Relaxed point defects in NaIrS2 (R-3m)

Each is one defect in a periodic cell, named by the atoms that it adds and removes. Nearby atoms may have rearranged, and its site needn't be the most stable one. Unless it was free, the lattice is the bulk crystal's, which may come from another functional.

One interstitial H atom (HIr12Na12S24, charge -1), loosely relaxed in r2SCAN:
49
Lattice="-7.2898 2.1044 -6.1734 -1.8224 -7.3653 -6.1734 -9.1122 1.0522 6.1734" pbc="T T T"
Ir -9.145 -3.161 -9.272
S -9.148 -5.334 -8.201
S -5.506 -5.24 -8.096
S -10.943 -2.092 -8.053
S -7.325 -2.113 -8.112
Na -10.96 -4.241 -6.259
Na -7.331 -4.197 -6.204
Na -3.656 -4.242 -6.183
Na -14.714 -4.147 -6.098
Na -9.076 -0.98 -6.045
Na -7.361 2.045 -6.033
S -6.743 -0.31 -4.622
S -12.769 -3.161 -4.28
S -9.111 -3.155 -4.306
S -16.438 -3.132 -4.277
S -7.322 -6.286 -4.207
S -3.766 -6.247 -4.191
S -5.435 -3.197 -4.249
S -11.04 0.087 -4.242
H -8.319 0.613 -4.128
Ir -7.265 -2.102 -3.159
Ir -5.44 1.029 -3.16
Ir -12.766 -5.245 -3.075
Ir -9.152 -5.235 -3.087
Ir -14.606 -2.102 -3.115
Ir -10.941 -2.079 -3.15
Ir -3.644 -2.103 -3.075
Ir -12.844 1.076 -3.053
Ir -9.283 1.154 -3.064
Ir -5.523 -5.222 -3.019
S -12.74 -1.094 -1.983
S -9.084 -1 -2.045
S -10.949 -4.161 -1.927
S -7.382 -4.136 -1.876
S -5.475 -1.045 -1.949
S -1.838 -1.037 -1.891
S -14.673 2.153 -1.897
S -11.196 2.199 -1.7
Na -14.342 -0.093 -0.287
Na -10.875 0.015 -0.079
Na -5.482 -3.16 -0.007
Na -9.16 -3.09 -0.032
Na -7.302 0.01 -0.038
Na -3.674 0.027 0.006
S -10.961 -2.1 1.922
S -7.328 -2.086 1.905
S -12.694 1.035 1.916
S -9.135 1.065 1.92
Ir -9.149 -1.043 3.086

One interstitial H atom (HIr12Na12S24, atomic moments summing to 0.8 μB), loosely relaxed in r2SCAN:
49
Lattice="-7.2898 2.1044 -6.1734 -1.8224 -7.3653 -6.1734 -9.1122 1.0522 6.1734" pbc="T T T"
Ir -9.139 -3.158 -9.271
S -9.141 -5.304 -8.161
S -5.507 -5.242 -8.097
S -10.951 -2.1 -8.07
S -7.325 -2.112 -8.107
Na -10.954 -4.222 -6.208
Na -7.33 -4.2 -6.197
Na -3.651 -4.218 -6.183
Na -1.861 -7.329 -6.132
Na -14.662 -4.165 -6.132
Na -9.146 -1.048 -6.149
S -6.895 -0.217 -4.504
S -12.774 -3.155 -4.264
S -5.448 -3.182 -4.251
S -16.424 -3.14 -4.27
S -9.117 -3.147 -4.288
H -8.293 0.58 -4.293
S -7.32 -6.289 -4.221
S -3.733 -6.261 -4.21
S -11.012 0.063 -4.246
Ir -12.773 -5.248 -3.075
Ir -9.142 -5.236 -3.085
Ir -14.603 -2.093 -3.103
Ir -10.945 -2.081 -3.127
Ir -7.274 -2.099 -3.136
Ir -3.652 -2.105 -3.077
Ir -5.453 1.037 -3.133
Ir -12.824 1.076 -3.058
Ir -5.52 -5.23 -3.039
Ir -9.243 1.129 -3.04
S -12.752 -1.075 -1.957
S -9.1 -1.017 -2.003
S -10.953 -4.168 -1.932
S -7.361 -4.15 -1.892
S -5.474 -1.05 -1.929
S -1.837 -1.045 -1.903
S -14.648 2.143 -1.905
S -11.094 2.165 -1.823
Na -14.435 -0.082 -0.227
Na -5.49 -3.158 0.004
Na -9.148 -3.107 -0.009
Na -10.902 -0.001 -0.04
Na -7.303 0.008 -0.009
Na -3.671 0.026 0
S -10.956 -2.098 1.927
S -7.317 -2.087 1.914
S -12.718 1.043 1.917
S -9.134 1.067 1.932
Ir -9.14 -1.046 3.089
